Relaxed point defects in C3H2NS2 (P21/c)

Each is one defect in a periodic cell, named by the atoms that it adds and removes. Nearby atoms may have rearranged, and its site needn't be the most stable one. Unless it was free, the lattice is the bulk crystal's, which may come from another functional.

C in place of one H atom (C37H23N12S24, charge -3), loosely relaxed in r2SCAN+rVV10:
96
Lattice="0 10.0809 0 1.5743 0 10.9886 11.603 0 0.1662" pbc="T T T"
S 11.308 2.537 0.31
N 0.603 5.151 0.313
S 7.328 2.154 0.353
S 3.389 2.412 0.454
C 0.746 3.88 0.728
N 4.284 4.959 0.696
N 7.887 4.779 0.789
C 7.926 3.56 1.224
C 4.207 3.763 1.221
H 7.562 10.046 1.415
H 3.55 0.241 1.544
C 7.764 1.016 1.587
H 11.3 0.507 1.655
C 3.875 1.269 1.662
C 11.595 1.553 1.684
H 1.849 6.435 1.928
H 5.698 6.188 2.068
H 8.886 6.201 2.395
S 0.989 3.818 2.489
C 0.579 2.12 2.598
C 8.34 1.497 2.699
C 4.504 1.73 2.76
S 8.602 3.199 2.784
S 4.894 3.405 2.77
C 2.153 6.975 2.823
C 9.774 6.539 2.924
C 5.989 6.763 2.942
S 5.659 8.458 2.91
S 1.739 8.645 2.908
S 9.821 8.264 3.136
C 10.711 5.637 3.246
H 8.703 0.896 3.53
H 0.783 1.605 3.528
H 4.815 1.144 3.619
C 11.414 4.648 3.644
C 2.773 6.45 3.889
H 3.066 5.409 3.966
C 6.593 6.286 4.04
H 6.909 5.256 4.16
C 6.305 8.79 4.49
C 2.431 8.935 4.471
C 10.205 8.568 4.856
N 2.435 0.047 4.979
N 6.263 9.995 4.98
N 10.192 9.869 5.118
S 3.094 7.498 5.231
S 6.975 7.4 5.308
S 10.234 2.634 5.627
S 6.217 2.612 5.847
S 2.279 2.7 5.923
S 10.586 7.306 5.895
N 3.036 0.113 6.215
N 6.81 10.075 6.236
N 10.555 0.064 6.419
H 10.474 4.904 6.425
C 6.824 1.2 6.705
C 3.003 1.308 6.715
C 10.582 1.31 6.727
C 10.559 3.881 6.783
H 6.287 4.758 7.011
C 6.562 3.716 7.141
H 2.267 4.809 7.146
C 2.634 3.791 7.226
H 4.527 8.901 7.634
H 8.56 8.815 7.713
H 11.99 9.182 7.739
C 10.948 3.514 8.014
S 7.461 1.533 8.286
S 3.691 1.629 8.281
S 11.101 1.816 8.324
C 7.126 3.226 8.253
C 3.276 3.306 8.298
S 4.538 6.616 8.431
S 12.155 6.891 8.425
S 8.367 6.542 8.509
C 4.843 8.314 8.491
C 12.422 8.591 8.544
C 8.752 8.219 8.597
H 11.212 4.186 8.824
H 7.402 3.797 9.134
H 3.538 3.863 9.193
C 1.479 9.049 9.454
H 1.691 0.018 9.627
C 5.408 8.798 9.607
C 9.331 8.651 9.727
H 5.639 9.847 9.76
C 12.995 6.515 9.908
H 9.674 9.668 9.878
C 5.174 6.271 10.016
C 8.974 6.137 10.085
N 1.505 5.286 10.151
N 8.926 4.914 10.521
N 5.274 5.051 10.459
S 2.042 7.899 10.634
S 5.803 7.684 10.875
S 9.661 7.489 10.975

C in place of one H atom (C37H23N12S24, charge -2, atomic moments summing to 0.5 μB), loosely relaxed in r2SCAN+rVV10:
96
Lattice="0 10.0809 0 1.5743 0 10.9886 11.603 0 0.1662" pbc="T T T"
N 0.579 5.132 0.333
S 7.348 2.148 0.354
S 3.489 2.384 0.386
S 11.256 2.541 0.354
N 4.231 4.978 0.697
C 0.63 3.891 0.802
N 7.84 4.784 0.812
C 7.891 3.563 1.241
C 4.185 3.779 1.191
H 7.609 10.041 1.413
H 3.549 0.234 1.529
C 7.78 1.014 1.595
C 3.866 1.264 1.648
H 11.278 0.518 1.702
C 11.579 1.562 1.732
H 1.866 6.431 1.938
H 5.727 6.177 2.081
H 8.906 6.207 2.4
S 0.96 3.822 2.534
C 0.571 2.118 2.641
C 8.314 1.504 2.723
C 4.465 1.741 2.75
S 8.537 3.212 2.815
S 4.824 3.428 2.767
C 2.166 6.971 2.833
C 9.802 6.55 2.913
S 5.66 8.448 2.911
S 1.768 8.646 2.901
C 6.009 6.759 2.953
S 9.844 8.284 3.127
C 10.712 5.64 3.271
H 8.673 0.908 3.561
H 4.762 1.162 3.619
H 0.799 1.598 3.563
C 11.394 4.638 3.681
C 2.771 6.444 3.907
H 3.051 5.401 3.996
C 6.621 6.298 4.054
H 6.943 5.27 4.183
C 6.293 8.798 4.488
C 2.446 8.931 4.471
C 10.244 8.563 4.856
N 2.455 0.044 4.974
N 6.242 10.002 4.97
N 10.226 9.863 5.118
S 3.087 7.493 5.248
S 6.988 7.423 5.316
S 10.219 2.614 5.622
S 6.209 2.622 5.853
S 2.288 2.695 5.903
S 10.634 7.293 5.876
N 6.802 0 6.225
N 3.04 0.109 6.217
N 10.582 0.055 6.421
H 10.46 4.89 6.404
C 6.82 1.204 6.695
C 2.999 1.305 6.712
C 10.595 1.304 6.724
C 10.548 3.87 6.77
H 6.315 4.767 7.01
C 6.577 3.723 7.141
H 2.268 4.816 7.099
C 2.629 3.797 7.197
H 4.547 8.896 7.594
H 8.611 8.801 7.698
H 12.001 9.172 7.731
C 10.934 3.512 8.003
C 7.155 3.225 8.242
S 7.477 1.529 8.268
S 3.662 1.643 8.281
S 11.111 1.817 8.321
C 3.259 3.322 8.28
S 4.551 6.615 8.401
S 12.204 6.881 8.413
S 8.415 6.524 8.492
C 4.859 8.313 8.455
C 12.429 8.587 8.544
C 8.788 8.206 8.586
H 11.19 4.191 8.81
H 7.456 3.792 9.119
H 3.516 3.888 9.169
C 1.453 9.051 9.47
C 5.429 8.796 9.569
H 1.651 0.021 9.653
C 9.344 8.643 9.724
H 5.676 9.841 9.719
C 12.981 6.507 9.924
H 9.68 9.662 9.881
C 5.207 6.273 9.976
C 8.973 6.129 10.086
N 1.481 5.274 10.163
N 5.257 5.061 10.429
N 8.902 4.91 10.531
S 1.982 7.895 10.659
S 5.806 7.683 10.841
S 9.657 7.481 10.975

C in place of one H atom (C37H23N12S24, charge +2, atomic moments summing to 0.6 μB), loosely relaxed in r2SCAN+rVV10:
96
Lattice="0 10.0809 0 1.5743 0 10.9886 11.603 0 0.1662" pbc="T T T"
S 3.541 2.331 0.201
S 7.407 2.446 0.392
S 11.114 2.273 0.614
N 4.089 4.97 0.621
N 0.491 4.769 0.66
N 8.06 5.049 0.808
C 4.102 3.754 1.069
C 0.388 3.59 1.195
H 3.716 0.171 1.31
C 8.027 3.839 1.268
H 7.379 0.298 1.53
C 3.916 1.224 1.48
C 7.695 1.326 1.676
H 10.949 0.192 1.752
C 11.337 1.189 1.906
H 2.196 6.099 2.01
H 5.813 6.174 2.061
H 9.341 6.253 2.334
S 1.765 8.415 2.547
C 4.451 1.721 2.608
S 1.056 3.216 2.746
S 4.724 3.427 2.664
C 8.238 1.791 2.813
C 2.349 6.818 2.81
S 5.875 8.478 2.815
C 0.458 1.549 2.853
S 8.613 3.474 2.863
C 6.084 6.765 2.931
S 9.861 8.528 2.943
C 9.776 6.829 3.152
H 4.767 1.144 3.474
H 8.397 1.21 3.713
C 0.638 0.706 4.004
C 2.987 6.613 3.978
C 6.55 6.287 4.095
C 2.233 9.023 4.058
H 6.732 5.234 4.289
H 3.454 5.676 4.265
C 10.187 6.368 4.35
C 6.412 8.834 4.435
C 10.647 8.857 4.422
N 1.906 0.19 4.483
H 10.143 5.329 4.658
N 11.099 0.018 4.792
N 6.426 10.05 4.876
S 3.11 7.948 5.067
S 6.906 7.419 5.36
S 10.772 7.517 5.479
S 2.114 3.069 5.7
N 2.494 0.355 5.753
S 6.22 2.654 5.773
S 10.144 2.535 5.865
N 6.936 0.059 6.154
N 11.231 0.052 6.217
C 2.627 1.523 6.29
C 6.866 1.264 6.63
C 10.911 1.218 6.709
H 6.213 4.807 6.919
C 2.705 3.984 7.044
H 2.533 5.054 7.035
C 6.511 3.774 7.064
H 9.769 4.621 7.054
C 10.204 3.637 7.189
H 4.778 8.991 7.531
H 8.463 8.957 7.649
S 3.427 1.597 7.847
H 12.349 8.757 7.786
C 3.307 3.305 8.032
S 7.428 1.613 8.238
C 7.063 3.302 8.192
C 10.74 3.194 8.336
S 4.612 6.694 8.308
S 11.33 1.572 8.356
C 4.98 8.38 8.403
S 8.476 6.68 8.476
C 8.778 8.381 8.516
S 12.267 6.475 8.617
C 12.646 8.161 8.645
H 3.735 3.75 8.929
H 7.294 3.884 9.078
H 10.807 3.764 9.256
C 5.533 8.821 9.542
C 1.689 8.625 9.561
C 9.341 8.874 9.63
H 2.007 9.653 9.698
H 5.836 9.849 9.712
H 9.575 9.921 9.783
C 5.201 6.293 9.897
C 12.999 6.09 10.146
C 9.11 6.345 10.061
N 5.153 5.075 10.337
N 9.111 5.137 10.528
N 13.016 4.876 10.613
S 2.067 7.48 10.795
S 5.839 7.666 10.793
S 9.714 7.76 10.902

C in place of one N atom (C37H24N11S24, charge -1), loosely relaxed in r2SCAN+rVV10:
96
Lattice="0 10.0809 0 1.5743 0 10.9886 11.603 0 0.1662" pbc="T T T"
S 3.487 2.394 0.312
S 7.358 2.339 0.396
S 11.226 2.435 0.42
N 0.355 5.025 0.615
N 4.138 4.999 0.686
N 7.927 4.971 0.771
C 0.303 3.822 1.095
C 4.127 3.794 1.158
C 7.955 3.761 1.234
H 3.544 0.243 1.459
H 7.531 0.18 1.526
H 11.185 0.291 1.585
C 3.834 1.279 1.594
C 7.766 1.23 1.669
C 11.519 1.316 1.711
H 1.826 6.217 2.033
H 5.751 6.195 2.08
H 9.666 6.075 2.158
C 0.494 1.782 2.661
C 4.417 1.758 2.702
S 0.898 3.461 2.688
S 4.763 3.45 2.74
C 8.349 1.724 2.772
S 8.629 3.428 2.806
C 2.131 6.794 2.901
C 6.027 6.783 2.95
S 9.585 8.385 2.9
S 1.807 8.49 2.859
S 5.653 8.47 2.9
C 9.924 6.684 3.017
H 8.704 1.146 3.626
H 0.705 1.203 3.557
H 4.701 1.179 3.577
C 2.706 6.31 4.01
C 6.635 6.324 4.052
H 2.964 5.266 4.157
H 6.952 5.295 4.19
C 10.465 6.249 4.165
H 10.715 5.208 4.349
C 2.464 8.836 4.431
C 6.307 8.831 4.47
C 10.189 8.784 4.482
N 2.489 10.044 4.89
N 6.274 10.037 4.939
N 10.191 9.979 4.95
S 3.072 7.425 5.286
S 6.989 7.452 5.318
S 10.807 7.395 5.428
S 2.287 2.629 5.809
S 6.198 2.661 5.829
S 10.094 2.732 5.867
N 3.045 0.049 6.147
N 6.848 0.047 6.188
C 10.726 0.007 6.237
C 2.987 1.248 6.633
C 6.857 1.254 6.653
C 10.711 1.26 6.731
H 2.316 4.778 6.952
H 6.296 4.816 6.966
H 10.221 4.892 7.005
C 2.642 3.751 7.078
C 6.575 3.777 7.1
C 10.452 3.842 7.153
H 4.599 8.902 7.514
H 8.694 8.901 7.576
H 12.066 8.891 7.622
S 3.638 1.602 8.205
S 7.534 1.606 8.214
C 3.259 3.287 8.174
C 7.181 3.294 8.194
S 11.311 1.65 8.343
C 10.992 3.354 8.28
S 4.533 6.635 8.361
S 8.42 6.642 8.436
C 4.885 8.325 8.389
S 12.235 6.618 8.47
C 8.844 8.317 8.48
C 12.486 8.327 8.478
H 3.537 3.871 9.045
H 7.494 3.871 9.059
H 11.267 3.942 9.149
C 1.479 8.839 9.398
C 5.473 8.806 9.493
H 1.693 9.895 9.533
C 9.408 8.773 9.608
H 5.767 9.842 9.623
H 9.772 9.789 9.731
C 5.173 6.289 9.941
C 9.004 6.273 10.03
C 12.931 6.316 10.041
N 5.16 5.084 10.416
N 8.947 5.066 10.501
N 12.964 5.111 10.518
S 1.931 7.754 10.683
S 5.815 7.693 10.776
S 9.677 7.644 10.894

C in place of one S atom (C37H24N12S23, charge -2), loosely relaxed in r2SCAN+rVV10:
96
Lattice="0 10.0809 0 1.5743 0 10.9886 11.603 0 0.1662" pbc="T T T"
S 3.51 2.404 0.318
S 7.409 2.41 0.402
S 11.234 2.501 0.355
N 0.43 5.057 0.614
N 4.146 5.017 0.694
N 7.953 5.046 0.797
C 0.335 3.846 1.076
C 4.135 3.811 1.164
C 7.99 3.832 1.252
H 3.543 0.258 1.477
H 7.576 0.256 1.532
H 11.144 0.334 1.477
C 3.837 1.294 1.609
C 11.498 1.35 1.625
C 7.805 1.306 1.681
H 5.753 6.222 2.041
H 1.77 6.208 2.067
H 9.606 6.202 2.162
C 0.46 1.777 2.598
C 4.414 1.777 2.719
S 0.891 3.45 2.674
S 4.768 3.469 2.749
C 8.384 1.797 2.787
S 8.672 3.501 2.826
C 2.1 6.784 2.928
C 6.027 6.81 2.91
S 1.776 8.479 2.886
S 5.628 8.49 2.875
C 9.896 6.779 3.034
S 9.605 8.487 2.96
H 0.63 1.182 3.489
H 4.691 1.2 3.597
H 8.722 1.226 3.65
C 2.696 6.298 4.026
C 6.654 6.355 4.004
H 6.989 5.331 4.131
H 2.944 5.253 4.173
C 10.429 6.276 4.159
H 10.632 5.22 4.313
C 2.464 8.825 4.445
C 6.302 8.857 4.438
C 10.208 8.799 4.577
N 2.501 10.03 4.906
N 6.264 10.058 4.919
N 10.237 9.981 5.102
S 3.09 7.416 5.292
S 7.013 7.481 5.271
S 10.815 7.367 5.454
S 6.206 2.678 5.832
S 2.186 2.576 5.884
S 10.226 2.626 5.887
N 3.09 0.039 6.147
N 6.857 0.061 6.156
N 10.743 10.036 6.343
C 6.877 1.269 6.634
C 2.985 1.229 6.656
C 10.744 1.192 6.914
H 2.167 4.718 7.029
H 6.368 4.829 6.964
C 2.549 3.709 7.136
C 6.64 3.787 7.088
H 10.319 4.744 7.137
C 10.523 3.681 7.22
H 4.645 8.893 7.496
H 8.724 8.854 7.454
H 12.033 8.946 7.675
S 7.656 1.608 8.146
C 7.308 3.296 8.144
S 3.65 1.592 8.215
C 11.099 1.562 8.199
C 3.221 3.263 8.208
C 10.96 2.977 8.327
S 4.546 6.63 8.363
S 8.406 6.658 8.439
C 4.922 8.32 8.377
C 8.884 8.317 8.382
S 12.323 6.653 8.466
C 12.471 8.372 8.499
H 7.674 3.868 8.992
H 3.488 3.848 9.08
H 11.174 3.518 9.25
C 1.404 8.907 9.437
H 10.001 9.81 9.44
C 5.514 8.811 9.475
C 9.522 8.817 9.45
H 5.826 9.844 9.591
H 1.457 9.982 9.585
C 5.193 6.295 9.944
C 9.034 6.334 10.027
C 12.998 6.363 10.043
N 5.177 5.091 10.42
N 8.948 5.146 10.54
N 13.073 5.156 10.503
S 1.911 7.825 10.704
S 5.835 7.707 10.77
S 9.773 7.738 10.79

C in place of one S atom (C37H24N12S23, charge -1, atomic moments summing to 0.6 μB), loosely relaxed in r2SCAN+rVV10:
96
Lattice="0 10.0809 0 1.5743 0 10.9886 11.603 0 0.1662" pbc="T T T"
S 3.512 2.411 0.324
S 7.394 2.431 0.381
S 11.255 2.486 0.375
N 0.397 5.054 0.635
N 4.155 5.017 0.698
N 7.98 5.054 0.776
C 0.33 3.843 1.098
C 4.144 3.812 1.173
C 7.998 3.841 1.234
H 3.558 0.262 1.475
H 7.527 0.273 1.502
H 11.23 0.32 1.488
C 3.848 1.298 1.611
C 11.549 1.345 1.647
C 7.775 1.318 1.655
H 1.821 6.224 2.024
H 5.747 6.235 2.044
H 9.611 6.201 2.127
C 0.51 1.782 2.617
C 4.426 1.776 2.722
S 0.905 3.463 2.694
C 8.356 1.8 2.764
S 4.776 3.467 2.756
S 8.663 3.5 2.809
C 2.133 6.797 2.894
C 6.028 6.817 2.916
S 1.811 8.495 2.86
S 5.669 8.507 2.88
S 9.616 8.48 2.941
C 9.9 6.775 3.002
H 0.722 1.186 3.499
H 4.704 1.199 3.599
H 8.674 1.223 3.628
C 2.712 6.309 4
C 6.625 6.346 4.019
H 2.969 5.264 4.141
C 10.426 6.282 4.134
H 6.931 5.314 4.152
H 10.637 5.231 4.305
C 2.462 8.831 4.439
C 10.22 8.806 4.537
C 6.312 8.861 4.456
N 2.47 10.033 4.913
N 6.29 10.063 4.933
N 10.234 10.011 5.026
S 3.086 7.417 5.279
S 6.977 7.466 5.294
S 10.791 7.391 5.418
S 6.207 2.673 5.846
S 2.257 2.602 5.85
S 10.152 2.646 5.874
N 3.04 0.03 6.164
N 6.867 0.06 6.181
N 10.709 10.066 6.29
C 2.974 1.226 6.661
C 6.871 1.265 6.659
C 10.726 1.194 6.85
H 2.274 4.75 6.998
H 6.33 4.823 6.989
C 2.613 3.726 7.116
C 6.605 3.782 7.116
C 10.476 3.634 7.237
H 10.277 4.7 7.192
H 4.628 8.897 7.508
H 8.672 8.876 7.469
H 12.094 8.947 7.697
C 11.111 1.516 8.159
S 3.619 1.579 8.232
S 7.566 1.6 8.214
C 3.242 3.263 8.205
C 7.229 3.291 8.197
C 10.951 2.913 8.326
S 4.545 6.636 8.366
S 8.387 6.671 8.435
C 4.911 8.325 8.387
C 8.878 8.328 8.382
S 12.33 6.647 8.471
C 12.501 8.364 8.52
H 3.512 3.846 9.079
H 7.558 3.865 9.058
H 11.168 3.438 9.255
C 9.539 8.818 9.44
H 10.017 9.807 9.437
C 5.499 8.81 9.489
C 1.431 8.893 9.462
H 5.797 9.846 9.612
H 1.508 9.966 9.611
C 5.191 6.305 9.947
C 9.047 6.342 10.01
C 12.985 6.351 10.057
N 5.181 5.102 10.427
N 13.043 5.147 10.522
N 8.972 5.153 10.521
S 1.921 7.803 10.724
S 5.835 7.708 10.785
S 9.796 7.738 10.776

H in place of one C atom (C35H25N12S24, charge +1), loosely relaxed in r2SCAN+rVV10:
96
Lattice="0 10.0809 0 1.5743 0 10.9886 11.603 0 0.1662" pbc="T T T"
S 11.003 2.286 0.166
S 3.446 2.399 0.325
S 7.268 2.414 0.329
N 0.181 4.772 0.587
N 4.138 4.993 0.704
N 8.035 4.994 0.684
H 11.407 1.253 0.928
C 11.732 3.525 1.144
C 4.102 3.789 1.176
C 7.962 3.793 1.163
H 3.545 0.227 1.429
H 7.267 0.254 1.457
C 3.8 1.269 1.588
C 7.586 1.281 1.597
H 9.542 6.199 2.026
H 1.852 6.224 2.073
H 5.702 6.189 2.085
S 0.92 3.274 2.496
C 4.37 1.744 2.709
C 8.18 1.741 2.71
H 11.288 1.212 2.81
S 4.697 3.436 2.774
S 8.561 3.426 2.754
C 2.126 6.812 2.942
C 9.859 6.774 2.892
S 1.798 8.511 2.89
S 5.644 8.466 2.902
S 9.56 8.473 2.857
C 5.996 6.774 2.951
C 0.465 1.819 3.086
H 4.663 1.156 3.575
H 8.414 1.152 3.591
H 1.026 1.429 3.934
C 10.413 6.28 4.01
C 2.7 6.332 4.056
C 6.596 6.305 4.055
H 10.641 5.231 4.164
H 2.979 5.294 4.202
H 6.886 5.27 4.2
C 10.197 8.795 4.437
C 6.307 8.829 4.468
C 2.431 8.859 4.473
N 6.296 10.039 4.931
N 10.217 10.007 4.903
N 2.43 10.066 4.944
S 6.966 7.439 5.315
S 10.769 7.381 5.295
S 3.061 7.457 5.322
S 10.104 2.596 5.747
S 2.425 2.694 5.834
S 6.224 2.662 5.793
N 10.759 0.005 6.159
N 2.982 0.059 6.202
N 6.875 0.056 6.177
C 10.729 1.213 6.628
C 6.872 1.266 6.639
C 3.015 1.266 6.669
H 6.318 4.83 6.907
H 10.144 4.765 6.856
C 10.436 3.731 7.009
H 2.58 4.847 6.964
C 2.817 3.799 7.108
C 6.601 3.793 7.053
H 4.72 8.918 7.52
H 8.52 8.951 7.564
H 12.489 8.869 7.694
C 11.003 3.268 8.135
S 3.684 1.599 8.239
S 7.54 1.631 8.202
S 11.345 1.58 8.207
C 3.392 3.3 8.212
C 7.198 3.324 8.158
S 4.609 6.65 8.366
S 8.479 6.667 8.365
C 4.971 8.339 8.403
C 8.801 8.363 8.433
S 12.313 6.602 8.518
C 12.719 8.271 8.571
H 7.499 3.91 9.021
H 11.247 3.858 9.013
H 3.722 3.871 9.075
C 1.711 8.709 9.529
C 5.545 8.813 9.519
C 9.353 8.836 9.561
H 2.051 9.728 9.684
H 5.851 9.845 9.657
H 9.608 9.877 9.727
C 5.223 6.296 9.955
C 9.087 6.305 9.954
C 12.91 6.213 10.091
N 5.178 5.09 10.43
N 9.075 5.092 10.409
N 12.812 4.976 10.528
S 1.996 7.56 10.782
S 5.857 7.693 10.804
S 9.681 7.704 10.833

H in place of one C atom (C35H25N12S24, charge -1, atomic moments summing to 1.2 μB), loosely relaxed in r2SCAN+rVV10:
96
Lattice="0 10.0809 0 1.5743 0 10.9886 11.603 0 0.1662" pbc="T T T"
S 3.485 2.405 0.308
S 7.295 2.303 0.407
S 11.234 2.648 0.408
N 7.88 4.938 0.739
N 4.13 5.01 0.698
N 0.448 5.173 0.69
C 0.36 3.957 1.149
C 7.901 3.731 1.216
C 4.113 3.802 1.164
H 3.541 0.244 1.436
H 11.15 0.454 1.468
H 7.501 0.164 1.551
C 3.825 1.281 1.583
C 11.504 1.465 1.648
C 7.729 1.215 1.686
H 9.452 6.018 2.037
H 1.845 6.266 2.048
H 5.701 6.16 2.073
C 0.492 1.86 2.62
C 4.394 1.75 2.703
S 4.732 3.441 2.749
S 0.93 3.528 2.73
C 8.322 1.728 2.775
S 8.578 3.432 2.793
S 9.579 8.303 2.824
C 9.792 6.59 2.895
C 5.995 6.747 2.937
C 2.157 6.834 2.921
S 5.659 8.44 2.885
S 1.844 8.533 2.882
H 0.686 1.239 3.488
H 4.669 1.166 3.575
H 8.682 1.166 3.635
C 10.32 6.084 4.022
C 2.722 6.338 4.03
C 6.596 6.286 4.043
H 10.446 5.027 4.249
H 2.967 5.291 4.174
H 6.893 5.253 4.189
C 10.231 8.611 4.383
C 6.324 8.81 4.445
C 2.499 8.862 4.46
N 10.338 9.843 4.848
N 6.322 10.019 4.905
N 2.538 10.068 4.92
S 10.755 7.198 5.26
S 3.087 7.443 5.313
S 6.979 7.42 5.298
S 6.215 2.633 5.831
S 10.125 3.032 5.816
S 2.211 2.604 5.863
N 10.942 9.889 6.007
N 6.91 0.023 6.147
N 3.109 0.074 6.17
H 10.916 0.797 6.311
C 6.901 1.227 6.628
C 3.003 1.268 6.666
H 2.173 4.762 6.989
H 6.27 4.765 7.006
C 6.574 3.731 7.119
C 2.549 3.753 7.111
C 10.495 3.799 7.259
H 10.363 4.883 7.305
H 4.645 8.919 7.523
H 8.607 8.861 7.541
H 12.219 8.987 7.646
S 7.607 1.561 8.178
S 3.654 1.653 8.228
C 7.205 3.239 8.195
C 3.206 3.32 8.198
C 10.976 3.206 8.432
S 8.378 6.605 8.399
S 4.549 6.654 8.375
C 4.924 8.339 8.399
C 8.816 8.276 8.431
S 12.341 6.729 8.52
C 12.587 8.439 8.513
S 11.285 1.579 8.667
H 7.522 3.807 9.065
H 3.46 3.915 9.068
H 11.155 3.888 9.269
C 1.55 8.975 9.438
C 9.413 8.733 9.541
C 5.512 8.813 9.505
H 5.818 9.846 9.636
H 1.719 10.039 9.567
H 9.787 9.747 9.657
C 8.971 6.23 9.988
C 5.189 6.304 9.953
C 13.022 6.447 10.099
N 5.166 5.098 10.423
N 8.887 5.033 10.477
N 13.071 5.253 10.584
S 1.988 7.906 10.733
S 9.684 7.601 10.829
S 5.84 7.702 10.796

H in place of one C atom (C35H25N12S24, charge -3), loosely relaxed in r2SCAN+rVV10:
96
Lattice="0 10.0809 0 1.5743 0 10.9886 11.603 0 0.1662" pbc="T T T"
S 11.148 2.839 0.226
S 3.455 2.394 0.343
S 7.285 2.264 0.581
N 0.581 5.255 0.59
N 4.118 5.001 0.684
N 7.802 4.924 0.857
C 0.373 4.044 1.042
H 10.839 0.64 1.225
C 4.079 3.805 1.177
C 11.283 1.606 1.438
C 7.854 3.727 1.354
H 3.445 0.261 1.527
C 3.748 1.296 1.649
H 7.573 0.161 1.779
C 7.755 1.225 1.89
H 9.717 6.041 2.002
H 5.712 6.188 2.035
H 1.71 6.215 2.08
C 11.845 1.919 2.618
S 0.817 3.543 2.643
S 9.681 8.353 2.747
C 4.31 1.785 2.763
S 4.668 3.471 2.776
S 8.586 3.483 2.927
C 9.95 6.637 2.875
C 2.066 6.765 2.948
C 5.993 6.78 2.898
S 1.778 8.464 2.932
S 5.57 8.459 2.857
C 8.354 1.774 2.958
H 11.877 1.277 3.494
H 4.566 1.216 3.651
H 8.773 1.23 3.81
C 10.38 6.152 4.05
C 2.649 6.254 4.041
C 6.66 6.34 3.975
H 7.023 5.325 4.092
H 2.847 5.198 4.187
H 10.507 5.094 4.286
C 10.201 8.682 4.385
C 6.279 8.833 4.403
C 2.516 8.785 4.471
N 10.204 9.844 4.942
N 2.621 9.991 4.909
N 6.246 10.035 4.883
S 7.049 7.479 5.219
S 3.085 7.348 5.312
S 10.658 7.253 5.367
S 6.304 2.672 5.848
S 10.37 3.08 5.764
S 2.043 2.412 5.909
N 3.247 0.012 6.133
N 6.885 0.021 6.098
N 10.545 9.829 6.232
H 10.585 0.727 6.534
C 3.062 1.199 6.641
C 6.965 1.223 6.579
C 2.327 3.592 7.134
C 6.801 3.728 7.127
H 1.772 4.521 7.065
H 6.54 4.778 7.053
C 10.599 3.851 7.3
H 10.474 4.936 7.31
H 4.755 8.826 7.405
H 9.044 8.83 7.598
H 12.083 9.055 7.56
S 7.858 1.508 8.037
C 7.504 3.188 8.137
S 3.755 1.641 8.165
C 3.112 3.248 8.17
S 4.623 6.577 8.3
C 5.016 8.259 8.295
S 12.409 6.809 8.427
C 12.553 8.529 8.406
C 10.921 3.283 8.499
S 8.522 6.596 8.454
C 9.012 8.257 8.529
S 11.212 1.612 8.851
H 7.926 3.727 8.982
H 3.305 3.858 9.043
H 11.017 3.978 9.338
C 1.511 9.098 9.316
H 1.576 0.094 9.447
C 5.593 8.754 9.399
H 5.916 9.784 9.506
C 9.543 8.685 9.684
C 1.533 6.565 9.831
H 9.962 9.684 9.808
C 5.228 6.258 9.895
C 8.984 6.2 10.082
N 1.631 5.371 10.305
N 5.189 5.063 10.394
N 8.831 5.009 10.582
S 2.032 8.058 10.612
S 5.871 7.667 10.721
S 9.701 7.535 10.969

H in place of one N atom (C36H25N11S24, charge -2), loosely relaxed in r2SCAN+rVV10:
96
Lattice="0 10.0809 0 1.5743 0 10.9886 11.603 0 0.1662" pbc="T T T"
S 3.465 2.404 0.327
S 7.371 2.408 0.266
S 11.222 2.372 0.543
N 0.398 4.965 0.644
N 4.185 4.99 0.688
N 7.899 5.039 0.687
C 7.924 3.823 1.144
C 0.323 3.778 1.163
C 4.139 3.788 1.172
H 7.466 0.239 1.388
H 3.443 0.258 1.493
C 7.705 1.286 1.548
C 3.771 1.285 1.617
H 11.127 0.286 1.816
C 11.485 1.308 1.894
H 5.727 6.203 2.041
H 1.821 6.223 2.103
H 9.796 5.95 2.197
C 4.36 1.752 2.727
C 8.242 1.768 2.678
S 8.553 3.466 2.732
C 0.472 1.811 2.822
S 4.753 3.433 2.757
S 0.912 3.478 2.772
S 9.539 8.268 2.768
C 5.977 6.778 2.926
S 1.764 8.497 2.93
S 5.571 8.455 2.912
C 10.008 6.625 3.019
C 2.114 6.807 2.97
H 4.61 1.172 3.611
H 8.529 1.164 3.551
H 0.674 1.281 3.754
C 6.575 6.307 4.029
H 6.914 5.284 4.147
C 2.683 6.323 4.083
H 2.939 5.279 4.227
C 10.51 6.243 4.212
H 10.732 5.195 4.404
C 9.649 8.922 4.409
C 2.423 8.846 4.506
C 6.173 8.794 4.507
N 9.255 9.946 4.896
N 6.098 9.986 5.004
N 2.426 10.052 4.982
S 6.886 7.413 5.325
S 3.033 7.432 5.371
S 10.747 7.383 5.472
S 6.238 2.626 5.797
S 2.298 2.658 5.878
S 10.166 2.762 5.882
H 10.871 0.507 6.135
N 2.972 0.06 6.235
N 6.64 10.069 6.265
C 11.283 1.476 6.426
C 6.763 1.204 6.682
C 2.967 1.278 6.713
H 2.533 4.832 6.935
H 6.411 4.791 6.904
C 6.662 3.746 7.049
C 2.819 3.795 7.073
H 10.252 4.877 7.112
C 10.554 3.836 7.183
H 8.657 8.871 7.366
H 4.568 8.899 7.541
H 12.438 8.843 7.626
S 3.736 1.641 8.226
S 7.534 1.559 8.197
S 11.505 1.599 8.194
C 3.425 3.331 8.183
C 7.247 3.259 8.153
C 11.147 3.3 8.265
S 8.402 6.645 8.307
C 8.855 8.313 8.278
S 4.555 6.626 8.368
C 4.878 8.321 8.408
S 12.333 6.577 8.484
C 12.676 8.271 8.515
H 7.582 3.841 9.007
H 3.731 3.913 9.045
H 11.385 3.838 9.177
C 9.447 8.793 9.381
C 1.638 8.774 9.456
C 5.476 8.807 9.505
H 9.827 9.81 9.466
H 1.913 9.817 9.574
H 5.758 9.846 9.632
C 5.218 6.288 9.941
C 9.001 6.314 9.905
C 12.991 6.258 10.069
N 5.213 5.084 10.419
N 8.931 5.123 10.413
N 13.016 5.052 10.543
S 9.703 7.707 10.711
S 1.988 7.677 10.755
S 5.851 7.694 10.781
